Relaxed structures from a DFT study of a regular Si-O bond near the interface of SiO2 on Si0.75Ge0.25(001) strained to Si

They can include metastable forms and reference structures, such as a clean host or a free molecule. Learned potentials proposed many of the starting structures, and made any amorphous part.

A reaction's end (Ge20H8O69Si113), relaxed in HSE06:
210
Lattice="10.8886 0 0 0 10.8886 0 0.5327 0.1803 30.2467" pbc="T T T"
O 2.83 8.198 0.174
O 8.33 2.72 0.279
Si 4.405 4.135 0.635
Si 1.67 7.107 0.612
Si 3.945 9.323 0.648
Si 1.284 1.28 0.708
Si 7.253 1.571 0.77
Si 7.473 7.383 0.792
Si 9.159 9.108 0.77
Si 9.44 3.788 0.87
Si 2.833 5.431 1.861
Si 2.826 0.04 1.976
Si 5.685 2.779 2.047
Si 8.332 5.532 2.001
Si 0.113 8.208 1.981
Si 5.599 8.214 1.955
Si 8.305 10.86 2.1
Si 0.07 2.618 2.181
Si 4.225 1.41 3.32
Si 1.526 4.079 3.323
Si 4.228 6.786 3.265
Si 7.008 4.15 3.403
Si 9.723 6.813 3.39
Si 1.489 9.555 3.353
Si 6.875 9.558 3.414
Si 9.636 1.286 3.517
Si 2.903 2.771 4.71
Ge 5.557 5.457 4.746
Si 2.904 8.184 4.652
Si 8.325 8.2 4.713
Ge 5.532 0.038 4.785
Si 8.339 2.766 4.774
Ge 0.174 5.423 4.767
Ge 0.148 10.831 4.841
Ge 1.55 1.405 6.148
Ge 1.58 6.847 6.129
Ge 6.977 6.846 6.143
Si 4.188 9.509 6.136
Ge 6.965 1.418 6.172
Si 4.222 4.085 6.154
Si 9.693 4.066 6.175
Si 9.643 9.485 6.191
Si 5.589 2.773 7.542
Si 8.343 5.44 7.515
Si 2.915 5.46 7.536
Si 0.163 8.172 7.523
Si 5.581 8.207 7.521
Si 2.884 10.883 7.523
Si 8.335 10.899 7.54
Si 0.162 2.74 7.553
Si 4.229 1.391 8.852
Si 9.681 1.383 8.912
Si 1.56 4.084 8.879
Si 6.994 4.092 8.893
Si 4.252 6.841 8.905
Si 9.708 6.8 8.858
Si 1.521 9.534 8.886
Si 6.965 9.542 8.879
Si 2.936 2.757 10.244
Si 8.37 8.181 10.187
Ge 5.578 10.924 10.245
Si 8.345 2.756 10.287
Ge 11.052 5.415 10.257
Ge 5.633 5.457 10.287
Si 2.892 8.21 10.261
Ge 11.053 10.894 10.3
Si 9.65 9.494 11.63
Si 4.223 9.575 11.647
Ge 1.594 1.423 11.682
Ge 6.938 1.419 11.696
Si 4.272 4.072 11.672
Si 9.715 4.067 11.691
Ge 1.551 6.807 11.665
Ge 7.086 6.836 11.665
Si 5.664 8.256 12.918
Si 2.953 5.428 13.033
Si 10.977 8.13 13.002
Si 8.285 10.837 12.979
Si 5.59 2.794 13.148
Si 11.091 2.76 13.072
Si 8.429 5.436 13.094
Si 2.934 10.93 13.091
Si 4.392 6.866 14.231
Si 9.669 1.296 14.255
Si 1.489 9.478 14.259
Si 1.589 4.128 14.447
Si 6.94 9.528 14.402
Si 4.247 1.419 14.542
Si 7.071 4.116 14.477
Si 9.716 6.819 14.52
Si 3.011 8.229 15.485
Si 10.944 10.734 15.581
Si 8.475 2.675 15.731
Ge 5.817 5.712 15.756
Si 8.264 8.18 15.803
Si 3.03 2.937 15.912
Ge 0.337 5.568 15.926
Ge 5.682 10.937 15.878
O 1.032 0.914 16.337
Si 10.148 3.732 17
Si 4.279 4.529 16.976
Si 4.029 9.648 17.017
Si 2.165 6.773 17.053
Si 9.474 9.671 17.065
Si 7.409 1.135 17.163
O 2.346 2.616 17.426
Si 0.816 2.056 17.462
Ge 6.854 7.151 17.475
O 3.177 5.597 17.568
H 3.045 10.597 17.595
O 8.466 10.853 17.643
O 5.059 3.846 18.223
H 9.657 4.094 18.344
O 2.166 7.87 18.297
O 10.106 8.798 18.307
O 6.864 1.921 18.489
Si 5.3 8.579 18.614
O 11.171 1.289 18.784
H 0.547 6.54 18.821
Si 6.297 3.31 19.091
O 7.485 4.407 19.17
H 2.35 7.51 19.171
Si 10.479 7.534 19.268
Si 7.742 5.991 19.427
O 9.259 6.499 19.412
O 5.914 9.847 19.476
O 4.722 7.562 19.795
Si 10.841 1.282 20.358
O 5.731 3.086 20.571
O 9.249 1.21 20.712
O 10.987 8.169 20.673
O 0.56 2.645 20.939
Si 5.567 10.433 20.948
O 4.545 0.79 20.965
O 7.377 6.282 20.983
O 0.617 10.818 20.964
O 3.152 2.979 21.244
Si 4.606 2.335 21.44
Si 4.48 7.717 21.399
O 1.505 4.996 21.633
Si 10.852 9.483 21.605
O 6.949 10.941 21.588
O 2.938 7.281 21.655
Si 8.512 0.287 21.834
Si 1.688 3.378 21.814
O 4.831 9.25 21.784
O 9.266 9.744 21.833
O 5.355 6.772 22.363
Si 2.242 6.112 22.541
Si 6.823 6.116 22.483
O 6.798 4.557 22.917
O 5.103 2.485 22.974
O 0.696 9.23 23.014
O 8.676 0.983 23.276
O 1.437 2.871 23.32
O 3.371 5.289 23.351
O 1.262 6.758 23.635
O 7.627 6.932 23.626
Si 6.059 3.454 23.847
H 1.853 3.307 24.068
Si 0.577 8.116 24.171
O 9.931 7.788 24.45
Si 8.028 1.216 24.728
O 7.094 2.535 24.672
O 5.169 4.275 24.917
Si 3.811 5.13 24.886
Si 8.525 7.221 24.94
O 7.158 10.792 25.152
O 2.603 4.266 25.541
O 1.268 8.645 25.511
O 4.015 6.573 25.562
O 9.254 1.489 25.744
O 8.731 5.831 25.756
O 7.894 8.356 25.916
O 5.389 8.842 25.967
H 2.781 10.6 26.051
Si 6.839 9.561 26.162
O 0.712 2.687 26.437
Si 2.087 9.453 26.646
Si 4.492 7.67 26.654
Si 10.096 2.249 26.886
Si 1.982 3.583 26.865
O 9.318 3.633 27.24
Si 8.957 5.217 27.237
O 3.183 8.404 27.26
O 3.12 2.663 27.541
O 5.308 4.171 27.661
O 6.89 10.205 27.653
O 5.347 6.85 27.769
O 1.06 9.996 27.772
O 1.604 4.781 27.864
O 10.174 6.045 27.942
O 5.347 1.472 28
O 10.272 1.18 28.097
O 7.586 5.428 28.055
Si 4.557 2.856 28.25
Si 6.005 5.479 28.335
Si 6.141 0.259 28.735
Si 0.564 5.555 28.816
Si 10.987 10.787 28.801
O 9.914 9.746 29.434
O 1.379 6.751 29.532
H 7.737 7.318 29.605
O 5.106 10.22 29.562
O 7.219 0.96 29.705
O 4.387 3.171 29.831
O 10.895 4.497 29.886
O 5.762 5.393 29.94
H 2.375 2.392 29.976
O 0.93 0.387 30.091
